Relaxed point defects in AgC2N3 (P3121)

Each is one defect in a periodic cell, named by the atoms that it adds and removes. Nearby atoms may have rearranged, and its site needn't be the most stable one. Unless it was free, the lattice is the bulk crystal's, which may come from another functional.

One interstitial N atom (Ag21C42N64, charge -1), loosely relaxed in r2SCAN+rVV10:
127
Lattice="-8.5362 2.957 0 -6.829 -5.9141 0 -1.7072 -2.957 23.8032" pbc="T T T"
Ag -12.544 -3.866 0.039
Ag -5.787 -3.949 0.116
Ag -7.483 -0.976 0.146
Ag -9.254 2.095 0.077
Ag -9.2 -3.736 0.176
Ag -3.759 -0.89 0.344
Ag -11.168 -0.421 0.302
N -9.565 -1.677 1.109
N -8.036 -4.512 1.699
N -6.127 -1.452 1.696
N -8.141 1.35 1.699
N -11.509 -4.339 1.752
N -13.514 -1.706 1.871
N -2.849 -1.13 2.144
N -10.892 -0.467 2.339
C -9.801 -1.311 2.359
C -7.813 -4.708 2.834
C -2.401 -2.114 2.823
C -5.947 -1.715 2.827
C -7.765 1.198 2.801
C -11.199 -4.578 2.858
C -13.133 -1.838 2.971
N -9.136 -1.787 3.428
N -7.218 0.904 3.926
N -7.438 -5.074 4.002
N -10.777 -4.966 4.002
N -5.652 -2.154 3.998
N -12.647 -2.162 4.114
N -10.461 0.906 4.107
C -9.248 -1.429 4.65
C -10.933 -4.394 5.132
C -7.531 -4.439 5.107
C -5.764 -1.523 5.107
C -7.479 1.424 5.066
C -12.679 -1.499 5.209
C -2.282 -1.464 5.151
N -9.217 -1.254 5.821
N -14.442 -4.131 6.176
N -11.006 -4.021 6.243
N -7.539 -4.005 6.198
N -5.822 -1.097 6.198
N -2.489 -1.054 6.249
N -12.643 -1.049 6.294
Ag -9.255 -0.128 7.571
Ag -9.272 -5.771 7.902
Ag -14.394 -2.93 7.85
Ag -10.873 -2.808 7.88
Ag -7.574 -2.812 7.868
Ag -3.948 -2.721 7.92
Ag -5.774 0.035 7.898
N -9.228 0.899 9.411
N -5.797 -4.827 9.614
N -12.633 -4.836 9.661
N -9.229 -4.817 9.712
N -10.915 -1.882 9.699
N -7.487 -1.894 9.699
N -4.04 -1.847 9.792
C -9.216 1.334 10.503
C -5.773 -4.437 10.718
C -12.593 -4.41 10.75
C -9.18 -4.422 10.812
C -10.889 -1.474 10.795
C -7.476 -1.474 10.79
C -4.081 -1.449 10.892
N -7.411 -6.909 11.621
N -5.658 -3.868 11.867
N -12.469 -3.804 11.879
N -10.768 -0.883 11.929
N -7.374 -0.872 11.923
N -9.029 -3.849 11.953
N -4.044 -0.861 12.037
C -7.824 -7.251 12.788
C -6.126 -4.284 12.988
C -12.927 -4.216 13.006
C -9.516 -4.234 13.076
C -11.236 -1.274 13.057
C -7.823 -1.279 13.054
C -4.478 -1.308 13.158
N -8.127 -7.407 13.91
N -13.269 -4.458 14.099
N -6.475 -4.528 14.08
N -9.875 -4.45 14.17
N -11.584 -1.491 14.155
N -8.161 -1.511 14.152
N -4.804 -1.575 14.254
Ag -2.126 -1.957 15.744
Ag -14.175 -4.959 15.859
Ag -10.762 -4.986 15.929
Ag -7.335 -5.006 15.877
Ag -12.474 -2.029 15.918
Ag -9.018 -2.042 15.932
Ag -5.718 -2.106 16.029
N -3.059 -2.533 17.503
N -11.686 -5.589 17.64
N -15.071 -5.528 17.599
N -8.224 -5.509 17.65
N -13.37 -2.595 17.661
N -9.95 -2.602 17.663
N -6.576 -2.616 17.826
C -3.418 -2.709 18.609
C -12.067 -5.73 18.741
C -8.599 -5.689 18.747
C -8.616 0.192 18.694
C -13.728 -2.778 18.763
C -10.336 -2.776 18.758
C -6.864 -2.813 18.947
N -3.993 -2.901 19.738
N -9.203 -0.03 19.811
N -12.657 -5.879 19.867
N -9.181 -5.886 19.873
N -5.757 -5.936 19.896
N -10.928 -2.973 19.877
N -7.37 -3.029 20.104
C -3.439 -3.107 20.884
C -12.09 -6.139 20.997
C -8.61 -6.085 21.01
C -13.706 -3.199 21.019
C -10.344 -3.144 21.017
C -8.645 -0.211 20.957
C -6.776 -3.221 21.231
N -3.085 -3.299 21.983
N -11.72 -6.39 22.078
N -15.118 -6.296 22.058
N -8.229 -6.27 22.101
N -13.304 -3.423 22.094
N -9.936 -3.297 22.101
N -6.391 -3.397 22.325

One interstitial N atom (Ag21C42N64, charge -3), loosely relaxed in r2SCAN+rVV10:
127
Lattice="-8.5362 2.957 0 -6.829 -5.9141 0 -1.7072 -2.957 23.8032" pbc="T T T"
Ag -4.131 -0.973 0.127
Ag -9.202 -3.938 0.194
Ag -5.634 -3.528 0.184
Ag -11.275 -0.612 0.182
Ag -7.335 -0.834 0.26
Ag -1.203 -0.807 0.407
Ag -13.025 -3.231 0.474
N -11.277 -4.465 1.493
N -9.541 -1.546 1.475
N -2.818 -1.706 1.581
N -12.96 -1.411 1.673
N -7.928 1.461 1.688
N -7.89 -4.401 1.822
N -6.286 -1.355 2.02
C -11.213 -4.709 2.646
C -9.504 -1.783 2.629
C -2.857 -2.048 2.829
C -7.79 1.223 2.834
C -12.619 -1.176 2.891
C -7.651 -4.579 2.96
C -6.225 -1.621 3.16
N -3.481 -3.063 3.473
N -9.387 -2.25 3.823
N -2.034 -1.328 3.763
N -4.288 0.758 3.842
N -12.821 -2.214 3.902
N -7.554 0.763 4.007
N -7.262 -4.88 4.136
N -6.238 -2.059 4.359
C -9.392 -1.643 4.946
C -11.093 -4.558 4.964
C -2.27 -1.369 4.985
C -12.799 -1.816 5.087
C -7.637 1.309 5.151
C -7.546 -4.4 5.268
C -5.958 -1.512 5.466
N -11.041 -4.223 6.099
N -9.348 -1.294 6.073
N -2.419 -1.333 6.184
N -12.848 -1.549 6.267
N -7.677 1.586 6.302
N -7.727 -4.116 6.402
N -5.761 -1.197 6.594
Ag -3.952 -2.732 7.521
Ag -11.06 -2.5 7.539
Ag -9.423 0.246 7.608
Ag -9.273 -5.833 7.742
Ag -14.298 -2.755 7.742
Ag -5.502 0.678 7.757
Ag -7.59 -2.704 7.926
N -4.084 -1.954 9.546
N -9.247 -4.845 9.578
N -5.865 -4.812 9.628
N -10.847 -1.958 9.58
N -9.225 1.029 9.578
N -7.48 -1.74 9.743
N -12.647 -4.757 9.775
C -4.078 -1.525 10.636
C -9.233 -4.437 10.674
C -5.824 -4.388 10.716
C -10.845 -1.497 10.655
C -9.211 1.467 10.663
C -7.474 -1.352 10.844
C -12.631 -4.337 10.865
N -7.406 -6.794 11.8
N -9.131 -3.844 11.816
N -10.741 -0.869 11.78
N -3.984 -0.918 11.776
N -5.714 -3.79 11.857
N -12.537 -3.743 12.008
N -7.385 -0.79 12.003
C -7.823 -7.216 12.936
C -11.177 -1.253 12.919
C -4.407 -1.314 12.917
C -9.546 -4.273 12.95
C -6.129 -4.234 12.985
C -12.954 -4.191 13.131
C -7.821 -1.271 13.108
N -8.134 -7.454 14.042
N -4.72 -1.522 14.029
N -11.498 -1.449 14.029
N -9.853 -4.517 14.056
N -6.435 -4.497 14.087
N -13.259 -4.455 14.233
N -8.147 -1.578 14.192
Ag -5.512 -2.052 15.847
Ag -12.328 -1.955 15.821
Ag -10.674 -5.018 15.866
Ag -7.301 -5.019 15.868
Ag -2.129 -2.037 15.857
Ag -14.14 -5.034 15.98
Ag -9.024 -2.09 15.964
N -13.293 -2.624 17.485
N -11.575 -5.572 17.618
N -8.182 -5.589 17.623
N -6.41 -2.655 17.593
N -3.008 -2.595 17.624
N -15.027 -5.685 17.688
N -9.908 -2.659 17.706
C -13.674 -2.776 18.587
C -11.936 -5.769 18.721
C -8.536 -5.745 18.733
C -6.791 -2.791 18.698
C -3.353 -2.793 18.732
C -10.249 -2.822 18.819
C -8.548 0.114 18.806
N -5.73 -5.905 19.704
N -12.516 -5.992 19.836
N -7.39 -2.946 19.815
N -9.112 -5.931 19.858
N -10.814 -3.009 19.948
N -3.918 -3.026 19.854
N -9.119 -0.01 19.937
C -13.67 -3.234 20.822
C -11.958 -6.17 20.991
C -8.564 -6.064 21.022
C -3.341 -3.152 21.01
C -6.854 -3.145 20.978
C -10.251 -3.18 21.099
C -8.561 -0.282 21.077
N -13.237 -3.51 21.871
N -11.585 -6.348 22.082
N -8.23 -6.192 22.135
N -6.527 -3.324 22.084
N -2.943 -3.281 22.103
N -9.873 -3.347 22.191
N -8.192 -0.542 22.155

One interstitial N atom (Ag21C42N64, charge +2, atomic moments summing to 0.8 μB), loosely relaxed in r2SCAN+rVV10:
127
Lattice="-8.5362 2.957 0 -6.829 -5.9141 0 -1.7072 -2.957 23.8032" pbc="T T T"
Ag -7.381 -0.996 0.074
N -12.629 -1.86 0.715
N -11.303 -4.569 1.52
N -6.013 -1.832 1.522
N -9.531 -1.479 1.547
N -7.82 1.435 1.546
N -7.785 -4.515 1.587
N -2.764 -1.73 1.705
N -12.561 -1.864 1.95
C -10.953 -4.716 2.636
C -7.471 -4.685 2.709
C -5.753 -1.898 2.677
C -9.233 -1.698 2.668
C -7.502 1.245 2.666
C -2.402 -1.814 2.823
C -12.559 -1.766 3.145
N -10.445 -5.029 3.765
N -8.796 -2.087 3.806
N -7.007 0.899 3.796
N -7.001 -5.024 3.855
N -5.338 -2.138 3.857
N -10.438 0.864 3.97
N -12.089 -1.909 4.296
C -10.65 -4.51 4.927
C -7.242 -4.464 4.994
C -8.979 -1.536 4.958
C -5.551 -1.534 4.976
C -7.25 1.424 4.95
C -2.132 -1.511 5.096
C -12.418 -1.424 5.441
N -14.19 -4.101 6.049
N -10.749 -4.13 6.031
N -7.35 -4.06 6.089
N -9.075 -1.163 6.064
N -5.65 -1.101 6.058
N -2.246 -1.094 6.186
N -12.574 -1.045 6.536
Ag -10.784 -3.254 7.903
Ag -14.359 -3.231 7.911
Ag -7.492 -3.111 7.914
Ag -9.095 -0.204 7.884
Ag -5.734 -0.181 7.88
Ag -9.192 -6.039 7.992
Ag -4.06 -2.984 8.281
N -10.985 -2.017 9.545
N -12.693 -4.975 9.597
N -5.869 -4.975 9.575
N -9.249 0.932 9.591
N -9.284 -4.955 9.732
N -7.578 -2.036 9.666
N -4.123 -1.829 9.948
C -5.843 -4.571 10.678
C -12.683 -4.549 10.69
C -10.94 -1.618 10.652
C -9.26 1.334 10.696
C -9.274 -4.547 10.833
C -7.554 -1.638 10.771
C -4.157 -1.455 11.057
N -7.491 -6.928 11.82
N -5.731 -3.967 11.802
N -12.598 -3.927 11.808
N -10.81 -1.025 11.779
N -7.434 -1.055 11.907
N -9.174 -3.945 11.96
N -4.105 -0.884 12.201
C -13.048 -4.313 12.948
C -6.191 -4.335 12.941
C -11.313 -1.367 12.91
C -7.929 -7.312 12.965
C -7.937 -1.4 13.037
C -9.643 -4.296 13.1
C -4.58 -1.321 13.309
N -6.523 -4.536 14.047
N -11.686 -1.546 14.006
N -8.253 -7.517 14.074
N -13.383 -4.528 14.051
N -8.311 -1.576 14.135
N -9.976 -4.476 14.211
N -4.931 -1.59 14.396
Ag -14.371 -4.993 15.791
Ag -7.522 -4.984 15.766
Ag -2.396 -2.085 15.82
Ag -12.614 -1.998 15.773
Ag -11.051 -4.933 15.903
Ag -9.26 -2.059 15.898
Ag -5.998 -2.123 16.064
N -8.42 -5.442 17.537
N -15.221 -5.406 17.618
N -3.287 -2.465 17.638
N -13.461 -2.407 17.591
N -11.92 -5.421 17.701
N -10.067 -2.476 17.751
N -6.804 -2.516 17.907
C -8.845 -5.56 18.621
C -5.311 -5.571 18.675
C -15.609 -5.53 18.715
C -3.667 -2.615 18.735
C -12.269 -5.601 18.802
C -10.462 -2.616 18.844
C -7.132 -2.719 19.008
N -5.884 -5.824 19.799
N -9.452 -5.673 19.753
N -4.244 -2.763 19.88
N -9.358 0.248 19.86
N -12.816 -5.803 19.954
N -11.047 -2.727 19.989
N -7.656 -2.994 20.156
C -8.9 -5.886 20.886
C -15.662 -5.916 20.994
C -5.399 -5.931 20.968
C -3.703 -2.996 21.013
C -12.232 -5.959 21.08
C -10.564 -3.005 21.133
C -7.146 -2.928 21.313
N -8.579 -6.083 22.002
N -15.388 -6.12 22.126
N -3.407 -3.192 22.139
N -13.691 -3.066 22.128
N -11.885 -6.092 22.203
N -10.317 -3.217 22.272
N -6.846 -2.914 22.47
Ag -14.138 -6.88 23.643
Ag -7.196 -6.381 23.597
Ag -12.352 -3.855 23.586
Ag -10.56 -6.855 23.676
Ag -10.745 -0.879 23.749
Ag -5.325 -3.786 23.768

One interstitial N atom (Ag21C42N64, charge -2, atomic moments summing to 0.8 μB), loosely relaxed in r2SCAN+rVV10:
127
Lattice="-8.5362 2.957 0 -6.829 -5.9141 0 -1.7072 -2.957 23.8032" pbc="T T T"
Ag -4.061 -0.979 0.141
Ag -9.127 -3.956 0.194
Ag -11.254 -0.783 0.18
Ag -7.295 -0.828 0.22
Ag -5.627 -3.581 0.271
Ag -1.168 -0.833 0.352
Ag -12.924 -3.312 0.463
N -11.175 -4.485 1.55
N -2.74 -1.941 1.477
N -9.392 -1.63 1.481
N -7.88 1.52 1.645
N -12.75 -1.464 1.675
N -7.728 -4.433 1.778
N -6.155 -1.347 1.932
C -9.409 -1.848 2.64
C -11.217 -4.709 2.709
C -2.792 -2.105 2.786
C -7.819 1.236 2.789
C -7.587 -4.593 2.939
C -12.49 -1.219 2.938
C -6.125 -1.62 3.075
N -11.836 -0.179 3.49
N -2.172 -1.155 3.589
N -9.374 -2.294 3.847
N -12.887 -2.175 3.896
N -4.469 0.783 3.913
N -7.719 0.721 3.956
N -7.309 -4.895 4.143
N -6.135 -2.082 4.264
C -2.332 -1.206 4.845
C -9.447 -1.626 4.937
C -11.182 -4.516 5.02
C -12.862 -1.755 5.091
C -7.701 1.299 5.094
C -7.581 -4.341 5.247
C -5.917 -1.505 5.374
N -9.479 -1.203 6.035
N -2.417 -1.149 6.033
N -11.106 -4.162 6.144
N -7.68 1.617 6.228
N -12.913 -1.489 6.257
N -7.774 -3.999 6.359
N -5.76 -1.164 6.495
Ag -11.09 -2.608 7.637
Ag -9.555 0.22 7.617
Ag -4.177 -2.911 7.694
Ag -9.306 -5.888 7.753
Ag -14.409 -2.897 7.798
Ag -5.601 0.481 7.864
Ag -7.669 -2.734 7.972
N -4.143 -1.908 9.537
N -9.309 1.036 9.542
N -9.288 -4.893 9.561
N -5.92 -4.818 9.601
N -10.913 -1.915 9.6
N -7.524 -1.726 9.738
N -12.666 -4.698 9.779
C -4.116 -1.515 10.641
C -9.255 1.454 10.635
C -9.263 -4.48 10.657
C -5.866 -4.414 10.699
C -10.873 -1.479 10.684
C -7.492 -1.347 10.842
C -12.641 -4.303 10.878
N -7.401 -6.82 11.769
N -9.148 -3.88 11.792
N -5.735 -3.826 11.839
N -10.73 -0.871 11.812
N -3.995 -0.93 11.784
N -12.536 -3.724 12.025
N -7.37 -0.794 12
C -7.814 -7.224 12.915
C -9.554 -4.296 12.936
C -4.415 -1.332 12.927
C -6.148 -4.261 12.974
C -11.17 -1.252 12.953
C -12.946 -4.186 13.147
C -7.81 -1.271 13.107
N -8.116 -7.447 14.027
N -9.853 -4.53 14.046
N -4.72 -1.553 14.038
N -6.452 -4.517 14.078
N -11.491 -1.451 14.062
N -13.243 -4.468 14.246
N -8.137 -1.581 14.189
Ag -12.323 -1.952 15.847
Ag -10.643 -5.019 15.877
Ag -7.293 -5.021 15.887
Ag -5.512 -2.056 15.868
Ag -2.092 -2.008 15.852
Ag -14.119 -5.034 15.997
Ag -9.005 -2.09 15.968
N -13.288 -2.606 17.514
N -11.546 -5.567 17.64
N -6.414 -2.632 17.627
N -2.992 -2.576 17.608
N -15.016 -5.656 17.703
N -8.155 -5.564 17.671
N -9.897 -2.646 17.708
C -13.663 -2.759 18.617
C -11.913 -5.757 18.741
C -6.79 -2.772 18.732
C -3.35 -2.764 18.713
C -8.501 -5.728 18.781
C -10.246 -2.807 18.818
C -8.545 0.129 18.815
N -5.711 -5.885 19.741
N -3.925 -2.987 19.833
N -12.498 -5.97 19.857
N -9.069 -5.92 19.911
N -10.817 -2.994 19.944
N -7.383 -2.931 19.854
N -9.124 -0.013 19.943
C -13.636 -3.21 20.847
C -11.945 -6.15 21.013
C -6.843 -3.118 21.012
C -3.351 -3.114 20.986
C -8.524 -6.056 21.072
C -10.254 -3.15 21.096
C -8.557 -0.258 21.082
N -13.186 -3.48 21.89
N -11.585 -6.325 22.111
N -6.512 -3.285 22.12
N -2.954 -3.239 22.08
N -8.194 -6.187 22.187
N -9.88 -3.3 22.192
N -8.177 -0.499 22.16

One interstitial Ag atom (Ag22C42N63, charge +1), loosely relaxed in r2SCAN+rVV10:
127
Lattice="-8.5362 2.957 0 -6.829 -5.9141 0 -1.7072 -2.957 23.8032" pbc="T T T"
Ag -7.36 -1.026 0.009
Ag -5.793 -3.917 0.071
Ag -3.131 -2.553 0.058
Ag -12.719 -3.579 0.215
Ag -4.477 -0.138 0.301
N -8.03 -4.533 1.735
N -13.161 -1.47 1.709
N -9.751 -1.481 1.729
N -6.295 -1.487 1.724
N -8.014 1.427 1.714
N -11.493 -4.355 1.783
N -3.034 -1.366 1.77
C -7.646 -4.649 2.839
C -9.365 -1.653 2.826
C -5.957 -1.664 2.839
C -12.782 -1.618 2.815
C -7.667 1.266 2.826
C -11.105 -4.51 2.888
C -2.595 -1.545 2.853
N -12.251 -1.942 3.928
N -2.024 -1.848 3.949
N -10.579 -4.854 3.995
N -7.115 -4.929 3.97
N -8.855 -1.966 3.96
N -5.467 -2.008 3.967
N -7.171 0.936 3.957
C -10.709 -4.29 5.146
C -7.284 -4.33 5.096
C -12.409 -1.372 5.073
C -9.006 -1.366 5.087
C -5.592 -1.4 5.096
C -2.175 -1.324 5.115
C -7.296 1.551 5.082
N -14.142 -3.922 6.165
N -10.737 -3.884 6.241
N -7.336 -3.902 6.184
N -12.454 -0.958 6.166
N -5.609 -0.963 6.181
N -9.053 -0.929 6.173
N -2.214 -0.944 6.22
Ag -9.069 -5.886 8.02
Ag -3.966 -2.965 7.978
Ag -14.2 -2.948 7.961
Ag -10.78 -2.909 8.031
Ag -7.389 -2.922 7.976
Ag -9.091 0.02 7.982
Ag -5.677 0.002 7.986
N -12.564 -4.822 9.72
N -9.138 -4.793 9.745
N -5.73 -4.829 9.7
N -7.438 -1.86 9.723
N -4.023 -1.865 9.706
N -9.154 1.092 9.727
N -10.851 -1.836 9.765
C -12.574 -4.41 10.817
C -9.148 -4.374 10.839
C -5.743 -4.417 10.798
C -7.453 -1.447 10.82
C -4.037 -1.449 10.802
C -9.162 1.505 10.824
C -10.865 -1.42 10.86
N -12.503 -3.807 11.949
N -5.674 -3.814 11.928
N -3.973 -0.842 11.931
N -7.382 -6.762 11.954
N -9.078 -3.768 11.969
N -10.8 -0.817 11.991
N -7.387 -0.843 11.95
C -7.859 -7.159 13.077
C -12.981 -4.207 13.071
C -9.555 -4.178 13.087
C -6.151 -4.214 13.051
C -11.276 -1.228 13.11
C -7.856 -1.245 13.075
C -4.442 -1.248 13.055
N -6.511 -4.439 14.145
N -4.796 -1.478 14.15
N -8.218 -7.382 14.172
N -13.34 -4.433 14.165
N -9.916 -4.417 14.177
N -11.634 -1.465 14.201
N -8.21 -1.47 14.171
Ag -5.787 -2.089 15.845
Ag -14.347 -5.034 15.855
Ag -10.931 -5.012 15.859
Ag -7.491 -5.027 15.855
Ag -12.656 -2.056 15.888
Ag -9.19 -2.066 15.88
Ag -2.378 -2.058 15.878
N -15.21 -5.593 17.638
N -11.817 -5.556 17.625
N -8.368 -5.589 17.632
N -10.088 -2.624 17.646
N -6.665 -2.637 17.62
N -13.521 -2.595 17.668
N -3.256 -2.611 17.656
C -12.178 -5.847 18.697
C -8.747 -5.767 18.725
C -13.86 -2.88 18.749
C -7.039 -2.866 18.707
C -10.454 -2.818 18.74
C -3.623 -2.845 18.742
C -8.763 0.118 18.726
N -12.732 -6.169 19.816
N -7.608 -3.129 19.83
N -5.858 -6.165 19.876
N -9.326 -5.959 19.86
N -4.194 -3.101 19.869
N -11.023 -3.024 19.878
N -9.34 -0.107 19.855
C -12.146 -6.365 20.928
C -8.768 -6.179 20.99
C -13.805 -3.401 20.989
C -7.039 -3.284 20.971
C -3.631 -3.319 20.992
C -10.456 -3.249 21
C -8.772 -0.267 20.993
N -11.762 -6.552 22.03
N -8.436 -6.379 22.1
N -13.402 -3.65 22.072
N -10.12 -3.451 22.111
N -6.663 -3.475 22.069
N -3.286 -3.503 22.104
N -8.416 -0.427 22.101
Ag -11.927 -4.918 23.543
Ag -10.539 -7.413 23.603
Ag -10.703 -1.155 23.745

One interstitial C atom (Ag21C43N63, charge +2), loosely relaxed in r2SCAN+rVV10:
127
Lattice="-8.5362 2.957 0 -6.829 -5.9141 0 -1.7072 -2.957 23.8032" pbc="T T T"
C -10.553 -0.624 1.234
N -2.611 -2.323 1.439
N -8.27 -4.529 1.726
N -11.533 -4.39 1.726
N -6.429 -1.464 1.7
N -13.308 -1.518 1.771
N -8.091 1.444 1.797
N -9.95 -1.114 2.305
C -2.561 -1.867 2.611
C -7.85 -4.74 2.803
C -11.227 -4.622 2.835
C -6.076 -1.711 2.793
C -12.974 -1.745 2.873
C -7.804 1.185 2.905
C -9.502 -1.642 3.27
N -2.477 -1.625 3.77
N -7.338 -5.142 3.91
N -5.622 -2.144 3.916
N -10.796 -5.036 3.973
N -12.48 -2.132 3.997
N -7.506 0.707 4.063
N -9.003 -2.242 4.241
C -2.392 -1.269 4.992
C -7.372 -4.566 5.062
C -10.904 -4.47 5.124
C -5.702 -1.557 5.062
C -12.516 -1.495 5.119
C -7.481 1.362 5.176
C -9.001 -1.694 5.435
N -2.305 -1.032 6.131
N -7.328 -4.187 6.169
N -10.9 -4.095 6.234
N -5.694 -1.164 6.165
N -12.43 -1.027 6.189
N -14.263 -4.107 6.257
N -8.98 -1.268 6.515
Ag -14.178 -3.062 8.022
Ag -4.023 -3.06 8.028
Ag -5.708 -0.162 7.961
Ag -7.256 -3.307 8.057
Ag -10.925 -3.184 8.089
Ag -2.083 -0.544 8.167
Ag -9.047 -0.225 8.316
N -9.232 -4.758 9.459
N -12.623 -4.838 9.625
N -7.473 -1.854 9.573
N -10.914 -1.785 9.638
N -5.758 -4.806 9.697
N -4.077 -1.84 9.707
N -9.277 1.263 9.762
C -9.191 -4.373 10.576
C -12.616 -4.424 10.726
C -7.452 -1.467 10.688
C -5.751 -4.409 10.805
C -4.087 -1.46 10.821
C -10.897 -1.414 10.756
C -16.064 -4.327 10.897
N -9.077 -3.777 11.703
N -12.536 -3.8 11.841
N -7.362 -0.86 11.81
N -5.662 -3.809 11.931
N -10.785 -0.832 11.891
N -7.4 -6.748 12.045
N -4.005 -0.879 11.958
C -9.533 -4.157 12.845
C -7.841 -1.245 12.941
C -12.978 -4.197 12.981
C -11.263 -1.226 13.017
C -6.154 -4.189 13.056
C -4.488 -1.263 13.087
C -7.9 -7.15 13.16
N -9.869 -4.373 13.944
N -8.204 -1.464 14.031
N -13.311 -4.427 14.081
N -6.528 -4.406 14.144
N -11.621 -1.458 14.107
N -8.265 -7.396 14.245
N -4.853 -1.479 14.181
Ag -10.783 -4.865 15.698
Ag -14.277 -4.956 15.815
Ag -12.569 -1.978 15.843
Ag -9.098 -1.997 15.802
Ag -7.483 -4.906 15.889
Ag -5.802 -2.056 15.931
Ag -2.426 -2.02 15.969
N -11.698 -5.399 17.454
N -15.185 -5.46 17.581
N -8.358 -5.457 17.649
N -13.471 -2.501 17.584
N -9.981 -2.482 17.575
N -6.629 -2.546 17.754
N -3.292 -2.517 17.751
C -12.064 -5.661 18.532
C -5.316 -5.678 18.668
C -15.544 -5.626 18.682
C -8.719 -5.629 18.749
C -10.369 -2.642 18.667
C -3.634 -2.736 18.847
C -6.984 -2.702 18.859
N -12.628 -5.968 19.65
N -5.887 -5.957 19.788
N -10.95 -2.803 19.805
N -9.265 0.099 19.831
N -9.285 -5.819 19.891
N -4.166 -2.989 19.995
N -7.537 -2.873 20.01
C -12.072 -6.085 20.783
C -13.861 -3.024 20.938
C -10.407 -3.029 20.935
C -15.498 -5.971 20.951
C -8.702 -5.993 21.016
C -3.552 -3.092 21.109
C -6.988 -3.015 21.154
N -11.727 -6.206 21.91
N -15.123 -6.106 22.06
N -8.345 -6.136 22.13
N -10.104 -3.228 22.06
N -13.493 -3.074 22.062
N -3.167 -3.181 22.224
N -6.675 -3.117 22.293
Ag -11.928 -4.476 23.228
Ag -10.713 -7.077 23.604
Ag -5.427 -4.302 23.561
Ag -14.098 -6.798 23.733
Ag -8.915 -3.836 23.669
Ag -10.336 -0.868 23.686
Ag -7.344 -6.862 23.793

One interstitial C atom (Ag21C43N63, charge +1, atomic moments summing to 0.6 μB), loosely relaxed in r2SCAN+rVV10:
127
Lattice="-8.5362 2.957 0 -6.829 -5.9141 0 -1.7072 -2.957 23.8032" pbc="T T T"
C -10.451 -0.612 1.204
N -11.116 0.608 1.461
N -11.592 -4.443 1.734
N -6.506 -1.486 1.696
N -8.325 -4.553 1.76
N -13.401 -1.511 1.796
N -8.078 1.48 1.806
N -9.921 -1.148 2.316
C -2.545 -1.863 2.612
C -7.901 -4.754 2.835
C -11.272 -4.63 2.846
C -6.171 -1.722 2.797
C -13.042 -1.728 2.89
C -7.819 1.214 2.917
C -9.476 -1.634 3.29
N -2.763 -1.814 3.819
N -7.386 -5.141 3.946
N -5.741 -2.145 3.928
N -10.825 -4.999 3.991
N -12.564 -2.119 4.02
N -7.526 0.742 4.078
N -8.986 -2.223 4.299
C -2.446 -1.304 4.953
C -7.404 -4.547 5.085
C -10.944 -4.426 5.133
C -12.571 -1.464 5.129
C -5.773 -1.537 5.061
C -7.509 1.395 5.189
C -9.038 -1.644 5.461
N -2.315 -1.028 6.082
N -7.343 -4.157 6.189
N -10.956 -4.05 6.244
N -5.736 -1.13 6.159
N -12.477 -0.989 6.197
N -14.292 -4.077 6.271
N -9.06 -1.187 6.533
Ag -9.067 -6.035 7.919
Ag -5.685 -0.104 7.946
Ag -7.232 -3.136 7.977
Ag -14.228 -3.017 8.03
Ag -10.974 -3.03 8.029
Ag -3.978 -2.956 8.002
Ag -9.085 -0.023 8.22
N -12.526 -4.856 9.65
N -9.147 -4.814 9.571
N -7.394 -1.864 9.611
N -5.697 -4.814 9.725
N -4.003 -1.86 9.741
N -10.859 -1.816 9.691
N -9.152 1.237 9.808
C -12.542 -4.426 10.742
C -9.121 -4.371 10.658
C -7.392 -1.448 10.711
C -5.691 -4.396 10.822
C -4.021 -1.453 10.842
C -10.839 -1.409 10.793
C -15.998 -4.286 10.914
N -9.016 -3.735 11.767
N -7.313 -0.827 11.83
N -12.478 -3.794 11.856
N -5.593 -3.788 11.947
N -10.719 -0.812 11.921
N -7.399 -6.648 12.047
N -3.946 -0.857 11.976
C -9.485 -4.111 12.903
C -12.943 -4.176 12.992
C -11.215 -1.192 13.043
C -7.801 -1.2 12.959
C -6.1 -4.15 13.07
C -4.447 -1.23 13.099
C -7.874 -7.07 13.163
N -9.837 -4.317 14
N -13.293 -4.384 14.091
N -11.586 -1.41 14.133
N -8.17 -1.401 14.052
N -6.482 -4.345 14.16
N -4.827 -1.43 14.192
N -8.23 -7.326 14.251
Ag -10.785 -4.849 15.718
Ag -14.29 -4.937 15.803
Ag -12.552 -1.973 15.838
Ag -9.083 -1.96 15.797
Ag -7.456 -4.873 15.884
Ag -5.798 -2.043 15.92
Ag -2.414 -1.992 15.942
N -11.725 -5.437 17.433
N -15.199 -5.489 17.562
N -8.366 -5.473 17.623
N -13.481 -2.545 17.565
N -10.001 -2.503 17.551
N -6.633 -2.582 17.731
N -3.296 -2.537 17.71
C -12.083 -5.713 18.51
C -5.321 -5.735 18.649
C -10.388 -2.709 18.636
C -8.723 -5.67 18.72
C -8.722 0.226 18.662
C -6.97 -2.758 18.839
C -3.626 -2.78 18.805
N -12.642 -6.044 19.623
N -5.895 -6.026 19.762
N -10.971 -2.948 19.759
N -9.268 -0.007 19.804
N -9.286 -5.897 19.854
N -4.152 -3.063 19.947
N -7.512 -2.958 19.988
C -12.072 -6.158 20.751
C -13.869 -3.096 20.916
C -10.391 -3.071 20.895
C -8.661 -0.135 20.926
C -8.703 -6.057 20.984
C -6.947 -3.09 21.13
C -3.536 -3.149 21.063
N -11.712 -6.283 21.871
N -15.098 -6.17 22.027
N -10.025 -3.192 22.006
N -13.504 -3.145 22.038
N -8.341 -6.202 22.093
N -3.148 -3.226 22.174
N -6.606 -3.19 22.257
Ag -12.072 -4.643 23.254
Ag -10.706 -7.138 23.612
Ag -5.392 -4.358 23.616
Ag -14.15 -6.837 23.745
Ag -9.058 -3.847 23.715
Ag -10.412 -0.92 23.73
Ag -7.391 -6.861 23.8
